Relaxed structures: P63/mmc Ti(10-10) on Pna21 BeSiN2(010)

5 cells of Ti(10-10) on 3 of BeSiN2(010), with [0001] along [001]; the film is strained by +1.8% and +0.8% in the plane and −1.2% along its normal. The learned potential PET-MAD placed the film on the substrate, for up to three pairs of terminations. DFT then relaxed up to 6 Å on each side of the interface, with the rest of the substrate held and the rest of the film rigid, and the same atoms of each slab alone.

The interface (Be36N72Si36Ti50), relaxed in r2SCAN+rVV10:
194
Lattice="4.6722 0 0 0 14.9084 0 0 0 40.96" pbc="T T F"
N 0.585 2.895 6.607
N 0.585 7.865 6.607
N 0.585 12.834 6.607
N 2.971 4.52 6.673
N 2.971 9.489 6.673
N 2.971 14.459 6.673
Si 2.186 3.055 6.835
Be 4.576 4.339 6.829
Si 2.186 8.024 6.835
Be 4.576 9.309 6.829
Si 2.186 12.994 6.835
Be 4.576 14.278 6.829
Be 0.004 2.042 7.947
Be 0.004 7.011 7.947
Be 0.004 11.981 7.947
N 0.595 0.374 8.047
Si 2.341 0.423 8.018
N 2.92 2.042 7.995
N 0.595 5.344 8.047
Si 2.341 5.393 8.018
N 2.92 7.012 7.995
N 0.595 10.313 8.047
Si 2.341 10.362 8.018
N 2.92 11.981 7.995
N 0.569 2.905 9.499
Be 2.33 2.905 9.52
Si 0.003 4.543 9.489
N 2.925 4.585 9.464
N 0.569 7.874 9.499
Be 2.33 7.875 9.52
Si 0.003 9.512 9.489
N 2.925 9.555 9.464
N 0.569 12.844 9.499
Be 2.33 12.844 9.52
Si 0.003 14.482 9.489
N 2.925 14.524 9.464
N 0.564 0.425 10.892
Be 2.338 0.41 10.905
Si 0.003 2.063 10.906
N 2.926 2.091 10.923
N 0.564 5.394 10.892
Be 2.338 5.38 10.905
Si 0.003 7.032 10.906
N 2.926 7.06 10.923
Be 2.338 10.349 10.905
N 0.564 10.364 10.892
Si 0.003 12.002 10.906
N 2.926 12.03 10.923
N 0.59 2.878 12.324
Si 2.339 2.907 12.341
Be 0.002 4.559 12.342
N 0.59 7.848 12.324
Si 2.339 7.876 12.341
Be 0.002 9.529 12.342
N 0.59 12.818 12.324
Si 2.339 12.845 12.341
Be 0.002 14.498 12.342
N 2.9 4.547 12.359
N 2.9 9.517 12.359
N 2.9 14.486 12.359
N 0.59 0.394 13.792
Si 2.339 0.422 13.775
Be 0.002 2.075 13.774
N 2.9 2.062 13.757
N 0.59 5.363 13.792
Si 2.339 5.391 13.775
Be 0.002 7.044 13.774
N 2.9 7.032 13.757
N 0.59 10.333 13.792
Si 2.339 10.361 13.775
Be 0.002 12.014 13.774
N 2.9 12.001 13.757
N 0.564 2.907 15.228
Be 2.338 2.895 15.211
Si 0.003 4.548 15.21
N 2.926 4.576 15.193
N 0.564 7.876 15.228
Be 2.338 7.864 15.211
Si 0.003 9.517 15.21
N 2.926 9.545 15.193
N 0.564 12.846 15.228
Be 2.338 12.834 15.211
Si 0.003 14.486 15.21
N 2.926 14.515 15.193
N 0.564 0.422 16.627
Be 2.338 0.41 16.643
Si 0.003 2.063 16.644
N 0.564 5.392 16.627
Be 2.338 5.38 16.643
Si 0.003 7.032 16.644
Be 2.338 10.349 16.643
N 0.564 10.361 16.627
Si 0.003 12.002 16.644
N 2.926 2.091 16.662
N 2.926 7.06 16.662
N 2.926 12.03 16.662
N 0.594 2.889 18.047
Si 2.341 2.91 18.072
Be 0.004 4.56 18.06
N 2.907 4.551 18.066
N 0.584 7.853 18.073
Si 2.335 7.88 18.087
N 2.896 9.519 18.106
Be 4.668 9.529 18.102
N 0.589 12.807 18.065
Si 2.338 12.839 18.087
Be 0.004 14.489 18.07
N 2.906 14.477 18.077
N 0.6 0.394 19.49
Si 2.346 0.427 19.478
Be 0.011 2.062 19.48
N 2.916 2.063 19.477
N 0.595 5.384 19.5
Si 2.341 5.396 19.464
N 2.895 7.04 19.517
Be 4.668 7.049 19.53
Si 2.33 10.366 19.52
N 2.895 12.002 19.512
Be 4.664 12.015 19.528
N 0.582 10.321 19.586
N 2.949 4.544 20.85
N 0.601 2.907 20.871
Si 0.022 4.523 20.895
N 2.921 9.538 20.947
N 0.556 12.865 20.946
Si 0.015 14.509 20.926
N 2.946 14.542 20.9
Be 2.365 2.88 20.956
Be 2.304 7.832 21.02
N 0.534 7.876 21.049
Si 4.67 9.527 21.037
Be 2.318 12.877 21.008
Be 2.308 5.361 22.126
Be 2.371 0.571 22.202
Be 2.376 10.501 22.216
N 0.661 0.486 22.279
N 0.57 5.319 22.31
Si 0.086 2.177 22.377
Si 4.618 12.127 22.424
N 2.994 2.096 22.458
N 2.813 6.958 22.534
Si 4.582 6.964 22.463
N 0.584 10.405 22.46
N 2.88 12.091 22.458
Ti 1.675 8.586 23.724
Ti 1.071 14.316 24.046
Ti 1.91 2.773 24.205
Ti 1.54 5.827 24.227
Ti 1.608 11.448 24.223
Ti 4.184 4.184 24.303
Ti 3.739 1.032 24.487
Ti 3.985 9.988 24.476
Ti 3.542 13.174 24.506
Ti 3.821 7.36 24.787
Ti 1.516 1.063 26.31
Ti 1.52 9.926 26.322
Ti 1.456 4.16 26.405
Ti 1.494 7.232 26.437
Ti 1.546 13.11 26.436
Ti 3.79 2.632 26.877
Ti 3.856 5.599 26.905
Ti 3.83 11.565 26.922
Ti 3.891 14.57 27.079
Ti 3.842 8.607 27.209
Ti 1.512 2.658 28.803
Ti 1.512 5.639 28.803
Ti 1.512 8.621 28.803
Ti 1.512 11.603 28.803
Ti 1.512 14.585 28.803
Ti 3.85 1.172 29.599
Ti 3.85 4.154 29.599
Ti 3.85 7.135 29.599
Ti 3.85 10.117 29.599
Ti 3.85 13.099 29.599
Ti 1.503 1.162 31.313
Ti 1.503 4.143 31.313
Ti 1.503 7.125 31.313
Ti 1.503 10.107 31.313
Ti 1.503 13.088 31.313
Ti 3.842 2.658 32.076
Ti 3.842 5.64 32.076
Ti 3.842 8.622 32.076
Ti 3.842 11.603 32.076
Ti 3.842 14.585 32.076
Ti 1.505 2.64 33.681
Ti 1.505 5.622 33.681
Ti 1.505 8.604 33.681
Ti 1.505 11.585 33.681
Ti 1.505 14.567 33.681
Ti 3.838 1.158 34.437
Ti 3.838 4.139 34.437
Ti 3.838 7.121 34.437
Ti 3.838 10.103 34.437
Ti 3.838 13.084 34.437

The strained slab of P63/mmc Ti(10-10) alone (Ti50), relaxed in r2SCAN+rVV10:
50
Lattice="4.6722 0 0 0 14.9084 0 0 0 24" pbc="T T F"
Ti 1.51 2.532 6.683
Ti 1.511 5.528 6.684
Ti 1.511 8.498 6.684
Ti 1.51 11.483 6.682
Ti 1.51 14.47 6.685
Ti 3.849 1.048 7.455
Ti 3.851 4.029 7.459
Ti 3.849 7.012 7.455
Ti 3.85 9.993 7.458
Ti 3.851 12.975 7.458
Ti 1.514 1.048 9.096
Ti 1.516 4.029 9.095
Ti 1.513 7.011 9.096
Ti 1.515 9.993 9.095
Ti 1.515 12.975 9.095
Ti 3.852 2.54 9.879
Ti 3.851 5.521 9.878
Ti 3.851 8.504 9.878
Ti 3.852 11.485 9.878
Ti 3.852 14.467 9.878
Ti 1.517 2.538 11.601
Ti 1.517 5.519 11.601
Ti 1.517 8.501 11.601
Ti 1.517 11.483 11.601
Ti 1.517 14.464 11.601
Ti 3.855 1.052 12.396
Ti 3.855 4.034 12.396
Ti 3.855 7.015 12.396
Ti 3.855 9.997 12.396
Ti 3.855 12.979 12.396
Ti 1.508 1.042 14.11
Ti 1.508 4.023 14.11
Ti 1.508 7.005 14.11
Ti 1.508 9.987 14.11
Ti 1.508 12.968 14.11
Ti 3.846 2.538 14.873
Ti 3.846 5.52 14.873
Ti 3.846 8.502 14.873
Ti 3.846 11.483 14.873
Ti 3.846 14.465 14.873
Ti 1.51 2.52 16.479
Ti 1.51 5.502 16.479
Ti 1.51 8.483 16.479
Ti 1.51 11.465 16.479
Ti 1.51 14.447 16.479
Ti 3.843 1.038 17.234
Ti 3.843 4.019 17.234
Ti 3.843 7.001 17.234
Ti 3.843 9.983 17.234
Ti 3.843 12.964 17.234

The interface (Be36N72Si36Ti50), relaxed in r2SCAN+rVV10:
194
Lattice="4.6722 0 0 0 14.9084 0 0 0 40.96" pbc="T T F"
N 2.988 2.101 6.594
N 2.988 7.07 6.594
N 2.988 12.04 6.594
N 0.619 0.455 6.658
N 0.619 5.425 6.658
N 0.619 10.394 6.658
Si 2.255 0.672 6.847
Be 4.55 1.942 6.802
Si 2.255 5.641 6.847
Be 4.55 6.911 6.802
Si 2.255 10.611 6.847
Be 4.55 11.881 6.802
Be 2.351 2.931 7.947
Be 2.351 7.9 7.947
Be 2.351 12.87 7.947
N 0.571 2.904 8.039
Si 0.01 4.538 8.001
N 2.936 4.565 7.989
N 0.571 7.874 8.039
Si 0.01 9.508 8.001
N 2.936 9.535 7.989
N 0.571 12.843 8.039
Si 0.01 14.477 8.001
N 2.936 14.504 7.989
N 0.56 0.411 9.448
N 0.56 5.381 9.448
N 0.56 10.35 9.448
Be 2.334 0.413 9.507
Si 0.004 2.058 9.473
N 2.931 2.089 9.486
Be 2.334 5.383 9.507
Si 0.004 7.027 9.473
N 2.931 7.059 9.486
Be 2.334 10.352 9.507
Si 0.004 11.996 9.473
N 2.931 12.028 9.486
N 0.593 2.878 10.88
Si 2.339 2.907 10.894
N 2.9 4.547 10.912
Be 0.002 4.559 10.895
N 0.593 7.847 10.88
Si 2.339 7.876 10.894
Be 0.002 9.529 10.895
N 2.9 9.517 10.912
N 0.593 12.816 10.88
Si 2.339 12.845 10.894
Be 0.002 14.498 10.895
N 2.9 14.486 10.912
N 0.59 0.394 12.345
Si 2.339 0.422 12.328
Be 0.002 2.075 12.327
N 2.9 2.062 12.31
N 0.59 5.363 12.345
Si 2.339 5.391 12.328
Be 0.002 7.044 12.327
N 2.9 7.032 12.31
N 0.59 10.333 12.345
Si 2.339 10.361 12.328
Be 0.002 12.014 12.327
N 2.9 12.001 12.31
N 2.926 4.576 13.746
N 2.926 9.545 13.746
N 2.926 14.515 13.746
N 0.564 2.907 13.781
Be 2.338 2.895 13.765
Si 0.003 4.548 13.763
N 0.564 7.876 13.781
Be 2.338 7.864 13.765
Si 0.003 9.517 13.763
N 0.564 12.846 13.781
Be 2.338 12.834 13.765
Si 0.003 14.486 13.763
N 0.564 0.422 15.18
Be 2.338 0.41 15.196
Si 0.003 2.063 15.197
N 2.926 2.091 15.215
N 0.564 5.392 15.18
Be 2.338 5.38 15.196
Si 0.003 7.032 15.197
N 2.926 7.06 15.215
Be 2.338 10.349 15.196
N 0.564 10.361 15.18
Si 0.003 12.002 15.197
N 2.926 12.03 15.215
N 0.59 2.878 16.616
Si 2.339 2.907 16.633
Be 0.002 4.559 16.634
N 0.59 7.848 16.616
Si 2.339 7.876 16.633
Be 0.002 9.529 16.634
N 0.59 12.818 16.616
Si 2.339 12.845 16.633
Be 0.002 14.498 16.634
N 2.9 4.547 16.651
N 2.9 9.517 16.651
N 2.9 14.486 16.651
Be 0.002 7.035 18.05
N 2.905 7.021 18.041
Si 2.338 10.374 18.047
N 0.581 0.392 18.105
Si 2.334 0.419 18.087
N 2.893 2.064 18.066
Be 4.667 2.065 18.079
N 0.592 5.35 18.07
Si 2.343 5.382 18.072
N 0.591 10.349 18.051
N 2.901 12.015 18.05
Be 4.67 12.024 18.061
Si 0.005 9.511 19.447
N 2.934 9.542 19.436
Be 2.325 2.887 19.542
Si 0.002 4.538 19.484
N 2.928 4.559 19.497
N 0.579 7.877 19.483
Be 2.349 7.873 19.471
N 0.55 12.85 19.537
Be 2.321 12.841 19.514
N 2.909 14.532 19.534
Si 4.659 14.488 19.524
N 0.549 2.89 19.562
N 0.597 10.346 20.849
N 0.596 5.42 20.865
N 2.944 7.047 20.893
Si 0.018 7.054 20.905
Be 2.354 10.344 20.89
N 2.902 12.015 20.913
Si 4.641 11.954 20.924
N 0.542 0.414 20.979
Si 4.643 2.075 21.004
Be 2.363 5.413 20.971
Be 2.311 0.402 21.071
N 2.891 2.093 21.055
Be 4.653 4.643 22.187
Be 0.03 9.452 22.166
N 3.008 9.514 22.209
N 0.614 7.875 22.322
Si 2.401 7.892 22.337
Be 4.664 14.344 22.277
N 0.52 2.964 22.422
N 0.55 12.722 22.37
Si 2.304 12.707 22.413
Si 2.298 3.017 22.477
N 2.919 4.691 22.466
N 2.901 14.381 22.606
Ti 3.794 1.054 23.914
Ti 4.011 6.669 23.972
Ti 3.236 10.161 24.041
Ti 3.917 3.876 24.227
Ti 3.885 13.124 24.263
Ti 1.714 5.434 24.428
Ti 1.137 8.461 24.537
Ti 1.106 11.393 24.464
Ti 1.574 14.624 24.54
Ti 1.476 2.368 24.823
Ti 3.733 8.4 26.34
Ti 3.845 5.46 26.419
Ti 3.84 11.334 26.444
Ti 3.835 14.575 26.408
Ti 3.808 2.407 26.502
Ti 1.452 12.916 26.904
Ti 1.501 3.987 27.044
Ti 1.44 6.933 27.028
Ti 1.475 9.896 27.082
Ti 1.48 0.976 27.232
Ti 3.809 0.975 28.849
Ti 3.809 3.957 28.849
Ti 3.809 6.938 28.849
Ti 3.809 9.92 28.849
Ti 3.809 12.902 28.849
Ti 1.474 2.471 29.644
Ti 1.474 5.453 29.644
Ti 1.474 8.434 29.644
Ti 1.474 11.416 29.644
Ti 1.474 14.398 29.644
Ti 3.8 2.461 31.359
Ti 3.8 5.442 31.359
Ti 3.8 8.424 31.359
Ti 3.8 11.406 31.359
Ti 3.8 14.387 31.359
Ti 1.466 0.976 32.122
Ti 1.466 3.957 32.122
Ti 1.466 6.939 32.122
Ti 1.466 9.921 32.122
Ti 1.466 12.902 32.122
Ti 3.802 0.957 33.727
Ti 3.802 3.939 33.727
Ti 3.802 6.921 33.727
Ti 3.802 9.902 33.727
Ti 3.802 12.884 33.727
Ti 1.463 2.457 34.482
Ti 1.463 5.438 34.482
Ti 1.463 8.42 34.482
Ti 1.463 11.402 34.482
Ti 1.463 14.383 34.482
